Relaxed structures: Re(0001) on Nb2C(01−12) (anti-CdI2 structure)

The metal film is strained to fit the substrate, and the learned potential PET-MAD placed it. DFT then relaxed the substrate's upper half and the film's two nearest planes, with the rest of the film rigid.

The substrate's slab alone (20 C and 40 Nb atoms), relaxed in r2SCAN+rVV10:
60
Lattice="0 7.3519 0 -12.5077 0 0 0 0 27.5484" pbc="T T F"
Nb -10.943 5.429 5.5
Nb -7.816 5.429 5.5
Nb -4.689 5.429 5.5
Nb -1.562 5.429 5.5
C -12.506 3.944 5.636
C -9.379 3.944 5.636
C -6.252 3.944 5.636
C -3.125 3.944 5.636
Nb -10.942 2.507 6.082
Nb -7.815 2.507 6.082
Nb -4.688 2.507 6.082
Nb -1.561 2.507 6.082
Nb -9.38 0.142 7.195
Nb -6.253 0.142 7.195
Nb -3.126 0.142 7.195
Nb 0.001 0.142 7.195
C -10.944 5.982 7.532
C -7.817 5.982 7.532
C -4.69 5.982 7.532
C -1.563 5.982 7.532
Nb -9.38 4.488 7.851
Nb -6.254 4.488 7.851
Nb -3.127 4.488 7.851
Nb 0 4.488 7.851
Nb -10.944 2.136 9.018
Nb -7.817 2.136 9.018
Nb -4.69 2.136 9.018
Nb -1.563 2.136 9.018
C -9.381 0.628 9.327
C -6.254 0.628 9.327
C -3.127 0.628 9.327
C 0 0.628 9.327
Nb -10.944 6.477 9.644
Nb -7.817 6.477 9.644
Nb -4.69 6.477 9.644
Nb -1.563 6.477 9.644
Nb -9.381 4.119 10.804
Nb -6.254 4.119 10.804
Nb -3.127 4.119 10.804
Nb 0 4.119 10.804
C -10.944 2.626 11.121
C -7.817 2.626 11.121
C -4.69 2.626 11.121
C -1.563 2.626 11.121
Nb -9.381 1.115 11.464
Nb -6.254 1.115 11.464
Nb -3.127 1.115 11.464
Nb 0 1.115 11.464
Nb -10.944 6.102 12.573
Nb -7.817 6.102 12.573
Nb -4.69 6.102 12.573
Nb -1.563 6.102 12.573
C -9.381 4.662 13.021
C -6.254 4.662 13.021
C -3.127 4.662 13.021
C 0 4.662 13.021
Nb -10.944 3.179 13.155
Nb -7.817 3.179 13.155
Nb -4.691 3.179 13.155
Nb -1.563 3.179 13.155

The strained film alone (56 Re atoms), relaxed in r2SCAN+rVV10:
56
Lattice="0 7.3519 0 -12.5077 0 0 0 0 27.5484" pbc="T T F"
Re -1.609 0.001 15.472
Re -4.289 0.526 15.472
Re -6.97 1.051 15.472
Re -9.65 1.576 15.472
Re -12.33 2.101 15.472
Re -2.503 2.627 15.472
Re -5.183 3.152 15.472
Re -7.863 3.677 15.472
Re -10.543 4.202 15.472
Re -0.716 4.727 15.472
Re -3.396 5.252 15.472
Re -6.076 5.777 15.472
Re -8.756 6.303 15.472
Re -11.437 6.828 15.472
Re -9.944 0.007 17.56
Re -0.117 0.532 17.56
Re -2.797 1.057 17.56
Re -5.477 1.582 17.56
Re -8.158 2.107 17.56
Re -10.838 2.632 17.56
Re -1.01 3.158 17.56
Re -3.69 3.683 17.56
Re -6.371 4.208 17.56
Re -9.051 4.733 17.56
Re -11.731 5.258 17.56
Re -1.904 5.783 17.56
Re -4.584 6.308 17.56
Re -7.264 6.833 17.56
Re -1.611 0.002 19.85
Re -4.291 0.527 19.85
Re -6.972 1.052 19.85
Re -9.652 1.577 19.85
Re -12.332 2.103 19.85
Re -2.505 2.628 19.85
Re -5.185 3.153 19.85
Re -7.865 3.678 19.85
Re -10.545 4.203 19.85
Re -0.718 4.728 19.85
Re -3.398 5.253 19.85
Re -6.078 5.779 19.85
Re -8.759 6.304 19.85
Re -11.439 6.829 19.85
Re -9.95 0.002 22.075
Re -0.122 0.527 22.075
Re -2.802 1.052 22.075
Re -5.483 1.577 22.075
Re -8.163 2.102 22.075
Re -10.843 2.628 22.075
Re -1.016 3.153 22.075
Re -3.696 3.678 22.075
Re -6.376 4.203 22.075
Re -9.056 4.728 22.075
Re -11.737 5.253 22.075
Re -1.909 5.778 22.075
Re -4.589 6.304 22.075
Re -7.269 6.829 22.075
